Relaxed structures from a DFT study of interstitial H in amorphous In-Ga-Zn oxide (In:Ga:Zn = 2:2:1)

They can include metastable forms and reference structures, such as a clean host or a free molecule. Learned potentials proposed many of the starting structures, and made any amorphous part.

A periodic cell (Ga28HIn28O98Zn14, charge +1), relaxed in r2SCAN:
169
Lattice="12.8972 0 0 0 12.8972 0 0 0 12.8972" pbc="T T T"
O 10.041 4.919 0.222
O 9.449 2.328 0.252
Ga 8.101 3.65 0.329
O 9.145 7.883 0.35
Zn 0.948 12.511 0.33
O 7.105 10.195 0.562
O 1.988 1.123 0.75
Ga 10.565 6.7 0.732
In 5.349 1.447 0.798
Ga 11.195 3.503 0.777
O 11.797 10.737 0.863
O 4.761 12.16 0.879
O 2.381 5.133 1.127
O 12.132 7.67 1.089
Ga 10.108 11.443 1.132
O 12.597 4.757 1.233
O 1.892 8.754 1.374
Ga 4.158 4.692 1.512
Ga 8.236 8.998 1.461
In 3.214 10.813 1.457
O 7.094 0.698 1.612
O 5.959 5.426 1.644
Zn 6.619 11.766 1.683
O 4.195 2.855 1.819
Zn 0.072 9.546 1.788
O 4.534 9.223 1.979
O 1.326 11.326 2.07
O 10.064 0.058 2.204
O 9.428 10.165 2.241
In 8.746 1.681 2.345
O 8.152 3.837 2.262
Zn 2.579 1.885 2.436
Ga 1.116 4.763 2.401
O 10.81 2.979 2.574
O 10.49 6.291 2.675
In 2.944 7.593 2.704
Ga 12.119 7.119 2.863
O 7.299 8.424 2.913
Ga 6.859 4.909 3.126
O 1.319 3.177 3.22
O 3.897 5.886 3.183
O 12.754 0.564 3.267
Zn 9.922 4.597 3.324
Ga 5.863 9.518 3.291
O 0.822 6.303 3.444
O 12.204 8.904 3.513
O 6.4 11.264 3.548
Ga 1.283 12.378 3.616
O 2.921 0.295 3.734
Ga 11.081 12.885 3.735
Zn 10.316 9.688 3.881
In 12.443 2.558 4.146
O 7.574 1.373 4.268
O 5.782 3.933 4.278
O 2.462 8.76 4.293
O 7.243 6.085 4.468
O 10.546 11.445 4.684
O 10.766 1.394 4.909
Ga 6.051 2.272 5.007
O 9.799 8.222 4.98
O 5.634 8.838 5.006
Zn 7.523 12.157 4.955
O 11.936 4.527 5.15
In 7.736 8.085 5.07
In 0.563 9.311 5.121
O 0.875 11.371 5.077
O 9.158 4.119 5.156
In 4.313 5.506 5.201
O 2.538 4.566 5.606
In 0.791 5.586 5.555
In 3.931 12.741 5.569
O 4.385 1.933 5.764
In 8.996 2.028 5.789
Ga 3.47 8.946 5.831
O 0.614 2.285 5.932
O 4.071 10.674 5.892
Zn 2.457 2.672 6.145
O 0.073 7.461 6.069
O 7.797 10.203 6.058
In 7.333 4.924 6.226
Ga 5.899 10.389 6.251
O 5.987 12.38 6.286
Ga 10.555 4.528 6.36
O 8.7 0.096 6.548
O 3.928 7.286 6.491
O 6.986 2.636 6.632
In 11.006 7.979 6.626
In 10.553 11.908 6.711
O 11.911 10.023 6.779
O 5.358 5.007 6.947
O 1.85 9.384 6.899
O 7.446 7.075 7.029
O 2.53 0.011 7.13
In 0.944 11.567 7.158
Zn 12.268 1.993 7.317
O 10.461 6.057 7.311
O 10.343 2.925 7.383
H 2.501 5.942 7.564
Zn 5.541 7.419 7.639
O 12.187 0.048 7.653
O 1.547 6.01 7.759
In 5.081 3.2 7.915
O 5.904 9.482 7.912
In 7.126 0.386 7.97
Ga 1.312 7.95 7.961
O 8.283 4.751 8.08
O 2.965 2.872 8.154
Ga 8.853 6.604 8.244
O 9.649 8.399 8.224
In 8.177 9.966 8.238
O 9.907 11.173 8.523
O 5.321 1.222 8.765
Ga 9.088 3.287 8.817
O 12.554 8.006 8.809
In 3.266 0.724 8.923
In 11.492 9.886 8.927
O 12.892 2.63 9.071
In 1.597 4.109 9.225
O 0.47 11.078 9.187
O 7.095 11.579 9.184
O 8.042 1.888 9.322
Zn 5.306 10.662 9.324
O 2.472 8.481 9.38
O 5.415 7.382 9.616
O 3.196 5.637 9.845
O 3.699 11.645 9.782
In 12.694 0.315 9.853
O 5.377 3.666 9.97
O 8.412 6.651 10.079
O 1.78 0.762 10.313
O 10.924 1.392 10.336
O 10.022 4.032 10.251
O 12.848 4.9 10.344
Ga 3.663 7.372 10.269
In 2.081 10.387 10.378
Ga 11.726 3.197 10.46
Ga 6.945 7.72 10.546
O 7.963 9.287 10.463
In 12.538 7.011 10.602
In 6.283 1.921 10.704
Ga 4.051 4.432 10.938
O 11.006 9.598 10.904
O 2.431 3.511 11.263
Ga 9.4 5.466 11.28
Zn 9.549 8.477 11.394
O 5.457 10.611 11.394
O 7.387 0.335 11.507
O 10.712 6.805 11.508
In 7.543 11.154 11.463
In 9.395 0.859 11.579
O 0.702 9.318 11.632
O 4.466 1.001 11.682
O 12.688 12.207 11.722
Ga 4.278 12.027 11.796
Zn 2.461 1.648 11.898
O 1.209 6.631 11.869
O 3.595 8.293 11.909
Ga 12.142 10.486 11.98
O 7.743 5.066 12.091
O 12.293 3.013 12.23
O 6.408 7.6 12.303
O 2.653 11.239 12.322
O 9.483 11.763 12.339
In 0.942 4.609 12.386
O 4.572 5.177 12.501
Ga 1.851 8.162 12.547
O 6.537 2.827 12.644
Ga 6.246 5.864 12.779
Zn 5.313 9.144 12.793

A periodic cell (Ga28HIn28O98Zn14, charge +1), relaxed in HSE06:
169
Lattice="12.8972 0 0 0 12.8972 0 0 0 12.8972" pbc="T T T"
O 10.058 4.936 0.21
O 9.446 2.333 0.254
Ga 8.089 3.633 0.322
O 9.154 7.895 0.342
Zn 0.896 12.526 0.383
O 7.115 10.207 0.56
O 1.974 1.122 0.737
Ga 10.553 6.705 0.743
In 5.361 1.459 0.784
Ga 11.203 3.525 0.78
O 11.829 10.774 0.864
O 4.77 12.18 0.881
O 2.377 5.083 1.12
O 12.111 7.676 1.101
Ga 10.129 11.45 1.143
O 12.609 4.759 1.219
O 1.898 8.733 1.379
Ga 4.151 4.679 1.502
Ga 8.248 9.01 1.451
In 3.225 10.857 1.451
O 7.102 0.722 1.596
O 5.939 5.424 1.645
Zn 6.625 11.788 1.682
O 4.199 2.842 1.804
Zn 0.073 9.533 1.785
O 4.526 9.267 2.013
O 1.347 11.325 2.085
O 10.055 0.059 2.222
O 8.136 3.828 2.248
O 9.453 10.161 2.23
In 8.746 1.685 2.346
Zn 2.571 1.88 2.426
Ga 1.112 4.765 2.403
O 10.813 2.989 2.566
O 10.487 6.287 2.679
In 3.022 7.666 2.707
Ga 12.11 7.122 2.87
O 7.307 8.426 2.892
Ga 6.843 4.896 3.119
O 1.304 3.171 3.211
O 3.878 5.916 3.18
O 12.75 0.544 3.287
Zn 9.909 4.591 3.323
Ga 5.895 9.537 3.293
O 0.772 6.269 3.459
O 12.202 8.909 3.515
O 6.436 11.272 3.541
Ga 1.279 12.361 3.642
O 2.915 0.274 3.748
Ga 11.07 0.001 3.751
Zn 10.32 9.706 3.89
In 12.454 2.549 4.159
O 5.747 3.931 4.249
O 7.573 1.39 4.265
O 2.434 8.716 4.325
O 7.266 6.058 4.456
O 10.55 11.462 4.709
O 10.751 1.421 4.894
Ga 6.042 2.286 4.997
O 9.775 8.244 4.983
O 5.694 8.84 4.996
Zn 7.526 12.159 4.973
In 7.733 8.057 5.051
In 0.544 9.29 5.137
O 0.875 11.34 5.093
O 9.162 4.121 5.163
O 11.963 4.479 5.217
In 4.281 5.507 5.194
O 2.503 4.59 5.607
In 0.767 5.618 5.556
In 3.932 12.726 5.572
O 4.383 1.914 5.748
In 8.986 2.038 5.785
O 4.088 10.65 5.847
O 0.628 2.197 5.918
Ga 3.437 8.946 5.854
O 0.004 7.459 6.042
Zn 2.447 2.691 6.129
O 7.806 10.222 6.079
In 7.32 4.922 6.223
Ga 5.91 10.375 6.244
O 5.979 12.368 6.29
Ga 10.546 4.525 6.374
O 3.96 7.295 6.472
O 8.702 0.118 6.56
O 6.98 2.657 6.607
In 10.97 7.986 6.623
In 10.538 11.906 6.729
O 11.902 10.013 6.796
O 5.34 4.971 6.909
O 1.837 9.361 6.912
O 7.439 7.062 7.013
O 2.551 12.848 7.141
In 0.924 11.573 7.159
Zn 12.27 1.986 7.311
O 10.445 6.064 7.305
O 10.33 2.923 7.386
H 2.499 5.97 7.555
Zn 5.551 7.449 7.638
O 12.175 0.036 7.665
O 1.553 6.056 7.755
In 5.074 3.189 7.904
O 5.904 9.491 7.909
In 7.121 0.375 7.967
Ga 1.334 7.968 8.024
O 2.959 2.872 8.143
O 8.282 4.75 8.061
Ga 8.839 6.6 8.237
O 9.63 8.392 8.223
In 8.181 9.97 8.233
O 9.913 11.152 8.519
O 5.312 1.216 8.747
Ga 9.076 3.29 8.809
O 12.573 8.014 8.846
In 3.271 0.707 8.907
In 11.504 9.885 8.932
O 12.881 2.624 9.071
In 1.604 4.077 9.236
O 0.479 11.08 9.184
O 7.107 11.575 9.174
O 8.006 1.906 9.281
Zn 5.319 10.669 9.328
O 2.501 8.511 9.412
O 5.42 7.399 9.62
O 3.708 11.648 9.794
In 12.698 0.32 9.856
O 3.188 5.645 9.863
O 5.353 3.64 9.954
O 8.395 6.632 10.07
O 10.015 4.027 10.246
O 1.784 0.772 10.281
O 12.864 4.879 10.329
Ga 3.677 7.375 10.284
O 10.927 1.379 10.36
In 2.081 10.417 10.391
Ga 11.716 3.186 10.461
Ga 6.955 7.718 10.55
O 7.967 9.288 10.471
In 12.523 6.952 10.584
In 6.289 1.912 10.683
Ga 4.049 4.426 10.931
O 11.014 9.639 10.905
O 2.427 3.508 11.257
Ga 9.397 5.465 11.279
Zn 9.572 8.493 11.388
O 5.478 10.623 11.397
O 7.422 0.334 11.462
O 10.701 6.811 11.476
In 7.557 11.157 11.461
In 9.413 0.853 11.612
O 4.483 0.998 11.681
O 0.731 9.356 11.655
O 12.707 12.218 11.717
Ga 4.296 12.03 11.793
Zn 2.463 1.632 11.883
O 1.167 6.637 11.881
O 3.602 8.254 11.939
Ga 12.163 10.5 11.98
O 7.75 5.07 12.116
O 12.286 3.03 12.226
O 6.407 7.59 12.299
O 2.69 11.232 12.323
In 0.948 4.606 12.386
O 9.481 11.775 12.364
O 4.584 5.151 12.495
Ga 1.846 8.16 12.547
O 6.544 2.812 12.611
Ga 6.244 5.861 12.785
Zn 5.324 9.146 12.774

A periodic cell (Ga28In28O98Zn14), relaxed in r2SCAN:
168
Lattice="12.8972 0 0 0 12.8972 0 0 0 12.8972" pbc="T T T"
O 9.442 2.353 0.219
Ga 8.088 3.666 0.35
O 10.044 4.949 0.295
Zn 1.003 12.495 0.295
O 9.244 7.892 0.431
O 7.174 10.24 0.537
O 1.993 1.14 0.72
Ga 11.187 3.48 0.748
In 5.336 1.471 0.812
O 11.788 10.698 0.805
Ga 10.657 6.683 0.897
O 4.769 12.203 0.876
Ga 10.132 11.478 1.071
O 12.589 4.731 1.178
O 2.376 5.231 1.176
O 12.193 7.61 1.35
O 1.936 8.757 1.356
Ga 4.156 4.729 1.542
Ga 8.269 9.028 1.463
In 3.221 10.79 1.459
O 7.092 0.734 1.624
O 5.986 5.392 1.629
Zn 0.05 9.474 1.729
Zn 6.632 11.792 1.674
O 4.177 2.885 1.825
O 4.63 9.322 1.885
O 1.332 11.337 2.03
O 10.094 0.084 2.16
O 9.412 10.256 2.22
In 8.758 1.686 2.349
O 8.156 3.83 2.281
Zn 2.583 1.862 2.42
Ga 1.059 4.727 2.378
O 10.811 2.956 2.556
In 2.668 7.375 2.71
O 10.531 6.26 2.825
O 7.301 8.454 2.89
Ga 6.859 4.917 3.137
O 1.281 3.126 3.15
O 3.977 5.902 3.199
O 12.739 0.515 3.285
Zn 9.917 4.551 3.338
Ga 12.073 7.201 3.252
Ga 5.867 9.557 3.256
O 0.882 6.247 3.441
O 12.172 9.124 3.494
O 6.418 11.3 3.543
Ga 1.284 12.348 3.596
O 2.927 0.265 3.712
Ga 11.048 12.895 3.728
Zn 10.288 9.776 3.858
In 12.467 2.515 4.164
O 2.438 8.74 4.224
O 7.594 1.365 4.29
O 5.835 3.937 4.331
O 7.301 6.093 4.453
O 10.429 11.513 4.711
O 10.752 1.407 4.904
O 9.731 8.306 4.923
Ga 6.064 2.252 5.026
In 7.698 8.103 5.048
O 5.644 8.896 4.98
Zn 7.536 12.126 4.986
In 0.534 9.303 5.131
O 0.958 11.354 5.095
O 9.169 4.11 5.183
O 12.003 4.402 5.24
In 4.272 5.49 5.238
O 12.521 7.325 5.37
O 2.512 4.492 5.503
In 3.924 12.706 5.556
O 4.391 1.894 5.732
In 0.797 5.586 5.656
In 8.997 2.03 5.816
Ga 3.446 8.895 5.767
O 0.668 2.089 5.901
O 4.016 10.632 5.966
Zn 2.471 2.641 6.132
O 7.783 10.232 6.09
In 7.343 4.932 6.214
Ga 5.87 10.377 6.284
O 5.963 12.357 6.303
Ga 10.578 4.518 6.377
O 4.01 7.287 6.443
O 8.688 0.117 6.603
In 10.93 7.991 6.556
O 6.981 2.604 6.672
O 11.904 10.009 6.732
In 10.526 11.928 6.735
O 1.792 9.111 6.829
O 5.382 5.017 6.955
O 7.463 7.078 7.024
O 2.561 0.015 7.146
In 0.915 11.665 7.133
Zn 12.297 2.033 7.301
O 10.452 6.064 7.298
O 10.339 2.927 7.413
Zn 5.56 7.402 7.646
O 12.16 0.076 7.657
O 1.269 5.986 7.695
In 5.083 3.239 7.94
O 5.922 9.478 7.949
In 7.103 0.415 7.982
O 2.974 2.906 8.142
O 8.268 4.754 8.094
Ga 1.485 7.794 8.086
O 9.658 8.4 8.209
Ga 8.86 6.599 8.255
In 8.19 9.975 8.252
O 9.943 11.156 8.543
O 5.326 1.261 8.788
Ga 9.097 3.312 8.85
O 12.634 8.031 8.773
In 3.267 0.776 8.93
In 11.54 9.859 8.883
O 0.03 2.713 9.014
In 1.593 4.306 9.059
O 0.502 11.097 9.135
O 7.119 11.599 9.194
Zn 5.324 10.68 9.342
O 8.068 1.907 9.392
O 2.599 8.531 9.391
O 5.498 7.352 9.632
In 12.69 0.345 9.845
O 3.188 5.704 9.847
O 3.731 11.692 9.781
O 5.362 3.705 9.993
O 8.479 6.665 10.103
O 1.771 0.769 10.307
O 10.935 1.433 10.283
O 10.045 4.073 10.269
O 12.857 4.938 10.341
Ga 3.76 7.4 10.293
Ga 11.765 3.243 10.416
In 2.109 10.447 10.356
O 8.024 9.301 10.492
In 12.522 7.035 10.564
Ga 7.014 7.733 10.573
In 6.268 1.957 10.729
Ga 4.014 4.467 10.941
O 11.07 9.547 10.869
O 2.412 3.554 11.251
Ga 9.449 5.492 11.349
O 5.476 10.631 11.402
O 7.366 0.36 11.53
In 9.372 0.919 11.505
Zn 9.607 8.478 11.467
In 7.569 11.181 11.457
O 10.768 6.811 11.581
O 0.763 9.357 11.608
O 4.455 1.038 11.679
O 12.714 12.213 11.692
Ga 4.305 12.058 11.815
Zn 2.446 1.701 11.876
O 1.177 6.681 11.874
O 3.659 8.289 11.927
Ga 12.172 10.494 11.934
O 7.76 5.078 12.098
O 12.287 3.013 12.191
In 0.933 4.645 12.346
O 6.465 7.616 12.326
O 2.676 11.262 12.316
O 9.527 11.817 12.271
O 4.557 5.219 12.503
Ga 1.906 8.186 12.52
O 6.518 2.86 12.664
Ga 6.248 5.872 12.772
Zn 5.364 9.171 12.834

A periodic cell (Ga28HIn28O98Zn14, charge -1), relaxed in r2SCAN:
169
Lattice="12.8972 0 0 0 12.8972 0 0 0 12.8972" pbc="T T T"
O 9.49 2.313 0.209
O 10.266 4.925 0.169
O 9.145 7.797 0.281
Zn 1.021 12.386 0.258
Ga 8.082 3.569 0.415
O 7.124 10.105 0.466
O 2.065 0.97 0.736
Ga 11.306 3.488 0.824
Ga 10.564 6.675 0.766
O 4.9 12.201 0.843
In 5.496 1.373 0.94
O 11.674 10.534 0.926
O 12.143 7.535 1.137
O 0.025 4.614 1.246
Ga 10.029 11.303 1.234
Ga 4.324 4.531 1.394
Ga 8.155 8.847 1.369
O 1.82 8.542 1.456
Zn 6.784 11.686 1.503
O 4.148 2.77 1.719
O 5.966 5.417 1.698
In 3.306 11.173 1.718
O 7.245 0.613 1.814
Zn 0.094 9.423 1.799
O 2.86 5.528 1.9
O 4.435 9.359 1.987
O 1.233 11.192 1.989
O 8.229 3.754 2.234
O 9.274 9.99 2.318
O 10.089 12.83 2.266
Zn 2.574 1.747 2.417
In 9.003 1.76 2.37
O 10.974 2.844 2.512
O 6.928 8.076 2.515
Ga 1.302 4.751 2.565
O 10.416 6.257 2.675
In 3.03 7.569 2.764
Ga 12.077 7.018 2.94
O 1.4 3.067 3.224
Ga 6.341 6.333 3.238
O 12.778 0.562 3.324
Ga 5.825 9.421 3.27
O 6.429 11.134 3.328
Zn 9.189 4.986 3.431
O 2.924 12.791 3.433
O 12.181 8.835 3.518
Ga 1.169 12.227 3.546
O 0.722 6.202 3.59
O 4.651 6.807 3.806
Ga 11.108 12.869 3.8
Zn 10.352 9.669 3.921
O 5.198 1.143 4.064
In 12.42 2.623 4.129
Zn 6.786 12.83 4.124
O 7.832 1.639 4.218
O 7.727 6.266 4.413
O 2.419 8.712 4.36
O 5.806 4.356 4.521
Ga 6.142 2.555 4.7
O 10.671 11.396 4.739
O 10.815 1.402 4.938
O 6.055 8.919 5.021
O 9.993 8.2 5.101
In 0.52 9.274 5.129
O 0.86 11.316 5.072
O 11.863 4.566 5.176
O 9.073 4.133 5.273
O 2.512 4.602 5.355
In 7.987 8.204 5.432
In 4.004 12.822 5.388
In 4.187 5.702 5.544
O 4.247 10.691 5.598
In 0.717 5.521 5.741
H 3.796 1.976 5.845
In 9.053 2.039 5.849
Ga 3.391 9.116 5.895
O 0.555 2.505 5.993
Zn 2.414 2.751 6.121
O 0.116 7.496 6.149
In 7.223 4.954 6.166
Ga 6.11 10.497 6.177
O 6.101 12.408 6.173
O 8.039 10.196 6.307
Ga 10.514 4.554 6.392
O 6.705 2.618 6.543
O 3.909 7.529 6.65
In 10.481 11.863 6.769
O 8.892 0.315 6.905
In 11.092 7.966 6.856
O 11.922 10.053 6.865
O 1.831 9.442 6.959
O 7.413 7.046 7.114
O 2.635 12.785 7.051
O 5.338 5.162 7.186
In 0.954 11.541 7.16
Zn 12.225 1.975 7.333
O 10.356 2.961 7.44
O 10.448 6.035 7.419
O 12.226 0.029 7.659
Zn 5.549 7.575 7.703
O 1.336 5.894 7.765
In 7.088 0.406 7.905
Ga 1.35 7.804 7.9
O 5.888 9.598 7.859
In 5.121 3.267 7.999
O 8.211 4.709 8.053
O 2.981 2.915 8.179
Ga 8.813 6.536 8.316
O 9.602 8.332 8.334
In 8.237 9.996 8.393
O 5.278 1.216 8.745
O 9.976 11.174 8.663
Ga 9.039 3.276 8.823
O 12.57 8.045 8.811
In 3.232 0.717 8.858
In 11.615 9.964 9.01
O 0.011 2.617 9.082
In 1.564 4.243 9.065
O 0.548 11.116 9.247
O 7.093 11.629 9.237
O 7.934 1.93 9.319
Zn 5.293 10.702 9.301
O 2.411 8.419 9.392
O 5.388 7.477 9.659
O 3.673 11.634 9.795
In 12.722 0.301 9.874
O 3.183 5.614 9.903
O 5.4 3.647 10.052
O 8.331 6.565 10.145
O 1.804 0.757 10.322
O 10.923 1.332 10.332
O 10.002 3.996 10.25
O 12.825 4.885 10.33
Ga 3.632 7.355 10.268
Ga 11.7 3.149 10.429
In 2.115 10.32 10.441
O 7.951 9.26 10.495
In 12.585 7.003 10.574
Ga 6.922 7.705 10.6
In 6.279 1.865 10.74
O 11.013 9.592 10.932
Ga 4.027 4.388 10.955
Ga 9.449 5.423 11.322
Zn 9.574 8.42 11.307
O 2.462 3.492 11.417
O 10.72 6.807 11.384
O 5.447 10.602 11.387
In 7.533 11.155 11.437
O 7.425 0.335 11.601
In 9.462 0.787 11.657
O 4.501 0.981 11.689
O 0.701 9.285 11.693
Ga 4.279 12.024 11.788
O 12.639 12.159 11.765
Zn 2.54 1.607 11.913
O 1.232 6.573 11.9
O 3.556 8.295 11.901
Ga 12.113 10.436 12.064
O 12.277 2.961 12.199
O 7.824 5.05 12.236
In 0.86 4.541 12.264
O 6.36 7.594 12.347
O 2.708 11.216 12.406
O 9.453 11.695 12.425
O 4.612 5.136 12.511
Ga 1.846 8.113 12.62
O 6.516 2.79 12.706
Ga 6.297 5.859 12.822
Zn 5.203 9.162 12.811

A periodic cell (Ga28HIn28O98Zn14, charge -1), relaxed in HSE06:
169
Lattice="12.8972 0 0 0 12.8972 0 0 0 12.8972" pbc="T T T"
O 10.29 4.946 0.149
O 9.507 2.323 0.195
O 9.145 7.813 0.278
Zn 1.029 12.38 0.274
Ga 8.09 3.557 0.399
O 7.135 10.147 0.47
O 2.091 0.958 0.734
Ga 11.315 3.501 0.814
Ga 10.532 6.675 0.793
O 4.917 12.24 0.849
In 5.51 1.408 0.906
O 11.703 10.569 0.922
O 12.1 7.547 1.148
O 0.043 4.618 1.218
Ga 10.051 11.313 1.232
Ga 4.326 4.551 1.412
Ga 8.163 8.883 1.352
O 1.795 8.482 1.457
Zn 6.805 11.746 1.518
O 7.274 0.68 1.723
O 4.179 2.783 1.727
O 5.967 5.444 1.705
In 3.326 11.245 1.724
Zn 0.097 9.422 1.802
O 2.864 5.54 1.926
O 4.424 9.414 2.017
O 1.264 11.183 2
O 8.243 3.745 2.212
O 9.303 9.992 2.301
O 10.073 12.829 2.278
Zn 2.578 1.769 2.404
In 9.008 1.765 2.368
O 10.995 2.836 2.494
O 6.918 8.123 2.489
Ga 1.29 4.767 2.555
O 10.398 6.258 2.689
In 3.061 7.606 2.754
Ga 12.055 7.033 2.942
O 1.394 3.082 3.206
Ga 6.338 6.417 3.209
O 12.764 0.529 3.316
Ga 5.84 9.477 3.267
O 6.497 11.16 3.33
Zn 9.149 4.991 3.431
O 2.915 12.792 3.448
O 12.178 8.843 3.527
O 0.658 6.171 3.601
Ga 1.167 12.215 3.556
O 4.641 6.79 3.799
Ga 11.092 12.87 3.806
Zn 10.347 9.683 3.934
O 5.207 1.087 4.119
In 12.435 2.596 4.12
O 7.829 1.618 4.217
Zn 6.808 12.792 4.262
O 7.695 6.266 4.4
O 2.397 8.662 4.376
O 5.789 4.307 4.554
Ga 6.13 2.518 4.726
O 10.663 11.409 4.764
O 10.795 1.416 4.913
O 6.067 8.922 4.995
O 9.965 8.22 5.112
In 0.518 9.262 5.137
O 0.868 11.294 5.078
O 9.073 4.138 5.275
O 11.921 4.484 5.277
O 2.486 4.613 5.395
In 3.993 12.793 5.402
In 4.192 5.667 5.528
In 7.971 8.19 5.452
O 4.244 10.663 5.574
In 0.713 5.57 5.741
In 9.048 2.038 5.84
H 3.826 1.97 5.9
O 0.585 2.308 5.932
Ga 3.386 9.088 5.889
Zn 2.402 2.747 6.114
In 7.207 4.933 6.154
O 0.072 7.507 6.153
Ga 6.09 10.459 6.207
O 6.091 12.367 6.214
O 8.008 10.164 6.336
Ga 10.507 4.545 6.406
O 6.716 2.586 6.554
O 3.929 7.502 6.618
In 10.488 11.876 6.785
O 8.882 0.306 6.883
In 11.063 7.983 6.859
O 11.924 10.05 6.878
O 1.833 9.422 6.957
O 7.391 7.018 7.1
O 2.653 12.743 7.066
O 5.327 5.123 7.173
In 0.95 11.542 7.153
Zn 12.239 1.968 7.314
O 10.34 2.947 7.434
O 10.433 6.044 7.403
O 12.225 0.012 7.675
Zn 5.533 7.556 7.716
O 1.325 5.924 7.775
In 7.095 0.4 7.91
Ga 1.346 7.824 7.928
O 5.846 9.578 7.87
In 5.11 3.243 7.99
O 8.218 4.7 8.021
O 2.969 2.919 8.186
Ga 8.793 6.524 8.302
O 9.571 8.317 8.322
In 8.247 9.994 8.402
O 9.986 11.151 8.649
O 5.272 1.203 8.736
Ga 9.031 3.275 8.811
O 12.569 8.061 8.826
In 3.236 0.711 8.851
In 1.571 4.258 9.044
In 11.643 9.985 9.013
O 0.002 2.628 9.059
O 0.567 11.123 9.24
O 7.101 11.613 9.224
O 7.912 1.942 9.287
Zn 5.297 10.704 9.31
O 2.421 8.441 9.408
O 5.381 7.472 9.674
O 3.676 11.641 9.812
In 12.735 0.312 9.873
O 3.165 5.617 9.937
O 5.369 3.625 10.038
O 8.294 6.538 10.123
O 9.997 3.992 10.238
O 1.809 0.78 10.3
O 10.934 1.321 10.346
O 12.838 4.869 10.304
Ga 3.627 7.36 10.28
Ga 11.695 3.139 10.415
In 12.546 6.949 10.528
O 7.953 9.26 10.501
In 2.122 10.344 10.45
Ga 6.924 7.703 10.6
In 6.287 1.865 10.719
O 11.03 9.623 10.927
Ga 4.026 4.386 10.965
Ga 9.441 5.425 11.307
O 10.689 6.814 11.322
Zn 9.594 8.445 11.306
O 5.46 10.617 11.395
In 7.54 11.161 11.436
O 7.461 0.334 11.536
O 2.47 3.502 11.46
In 9.48 0.787 11.676
O 4.521 0.987 11.684
O 0.736 9.348 11.721
Ga 4.295 12.036 11.792
O 12.661 12.176 11.756
Zn 2.549 1.607 11.906
O 1.166 6.595 11.882
O 3.55 8.268 11.924
Ga 12.13 10.459 12.06
O 12.275 2.984 12.181
In 0.857 4.552 12.242
O 7.84 5.066 12.261
O 6.358 7.596 12.344
O 2.738 11.231 12.417
O 9.459 11.708 12.434
O 4.631 5.123 12.52
Ga 1.825 8.113 12.609
O 6.535 2.796 12.657
Ga 6.303 5.864 12.827
Zn 5.202 9.171 12.801
